Relaxed surfaces of BaYCu10 (Pmmm)

Miller indices refer to the conventional cell with roughly a = 4.0 Å, b = 5.3 Å, c = 9.1 Å. A slab's termination, or an adsorbate's site, needn't be the most stable one. Unless it was free, the lattice is the bulk crystal's, which may come from another functional.

A (001) slab (1 Ba, 10 Cu and 1 Y atoms), relaxed in r2SCAN with the first 6 atoms held:
12
Lattice="4.0044 0 0 0 5.1744 0 0 0 23.1882" pbc="T T F"
Ba 0 0 6.381
Cu 2.002 2.587 6.936
Cu 0 2.587 8.336
Cu 2.002 1.347 9.06
Cu 2.002 3.828 9.06
Cu 0 0 9.745
Cu 2.002 0 11.162
Y 0 2.587 11.187
Cu 0 0 12.74
Cu 2.002 1.352 13.196
Cu 2.002 3.822 13.196
Cu 0 2.587 13.865

A (001) slab (1 Ba, 10 Cu and 1 Y atoms), relaxed in r2SCAN with the first 6 atoms held:
12
Lattice="4.0044 0 0 0 5.1744 0 0 0 23.1882" pbc="T T F"
Cu 0 2.587 6.841
Cu 2.002 1.353 7.502
Cu 2.002 3.822 7.502
Cu 0 0 7.957
Cu 2.002 0 9.529
Y 0 2.587 9.529
Cu 0 0 11.047
Cu 2.002 1.309 11.626
Cu 2.002 3.866 11.626
Cu 0 2.587 12.341
Cu 2.002 2.587 13.737
Ba 0 0 14.333

A (001) slab with H added as an adsorbate (2 Ba, 20 Cu, 1 H and 2 Y atoms), relaxed in r2SCAN with the first 12 atoms held:
25
Lattice="4.0044 5.1744 0 -4.0044 5.1744 0 0 0 23.1882" pbc="T T F"
Cu 0 2.587 6.841
Cu 0 7.762 6.841
Cu -2.002 3.822 7.502
Cu 2.002 3.822 7.502
Cu -2.002 6.527 7.502
Cu 2.002 6.527 7.502
Cu 0 0 7.957
Cu 0 5.174 7.957
Y 0 2.587 9.529
Cu -2.002 5.174 9.529
Cu 2.002 5.174 9.529
Y 0 7.762 9.529
Cu -4 5.17 11.033
Cu -0.004 5.17 11.032
Cu 2.002 3.85 11.603
Cu -2.002 3.864 11.636
Cu 2.002 6.462 11.63
Cu -2.002 6.46 11.7
Cu -0.009 2.561 12.332
Cu 0.009 7.737 12.332
Cu 2.002 2.644 13.74
Cu 2.002 7.75 13.741
Ba 0.025 5.133 14.338
Ba -0.025 10.307 14.34
H 2.003 3.28 15.187

A (001) slab with H added as an adsorbate (2 Ba, 20 Cu, 1 H and 2 Y atoms), relaxed in r2SCAN with the first 12 atoms held:
25
Lattice="4.0044 5.1744 0 -4.0044 5.1744 0 0 0 23.1882" pbc="T T F"
Cu 0 2.587 6.841
Cu 0 7.762 6.841
Cu -2.002 3.822 7.502
Cu 2.002 3.822 7.502
Cu -2.002 6.527 7.502
Cu 2.002 6.527 7.502
Cu 0 0 7.957
Cu 0 5.174 7.957
Y 0 2.587 9.529
Cu -2.002 5.174 9.529
Cu 2.002 5.174 9.529
Y 0 7.762 9.529
Cu 0 0.034 11.053
Cu 0 5.14 11.053
Cu -2.03 3.865 11.602
Cu 2.033 3.861 11.618
Cu -1.971 6.488 11.618
Cu 1.974 6.484 11.602
Cu 0.019 2.587 12.319
Cu 0.012 7.762 12.419
Cu -1.934 2.587 13.729
Cu 1.963 2.587 13.766
H -0.268 2.587 14.104
Ba 3.983 5.147 14.328
Ba -0.021 5.202 14.328

A (001) slab with Cl added as an adsorbate (2 Ba, 1 Cl, 20 Cu and 2 Y atoms), relaxed in r2SCAN with the first 12 atoms held:
25
Lattice="4.0044 5.1744 0 -4.0044 5.1744 0 0 0 23.1882" pbc="T T F"
Cu 0 2.587 6.841
Cu 0 7.762 6.841
Cu -2.002 3.822 7.502
Cu 2.002 3.822 7.502
Cu -2.002 6.527 7.502
Cu 2.002 6.527 7.502
Cu 0 0 7.957
Cu 0 5.174 7.957
Y 0 2.587 9.529
Cu -2.002 5.174 9.529
Cu 2.002 5.174 9.529
Y 0 7.762 9.529
Cu 0.001 5.17 11.055
Cu -0.001 10.344 11.055
Cu -2.002 3.858 11.626
Cu 2.002 3.867 11.635
Cu -2.002 6.464 11.638
Cu 2.002 6.469 11.66
Cu 0.015 2.573 12.343
Cu -0.015 7.747 12.343
Cu 2.002 2.589 13.739
Cu 2.002 7.746 13.689
Ba -3.985 5.152 14.395
Ba -0.02 5.152 14.395
Cl -2.002 3.117 15.925
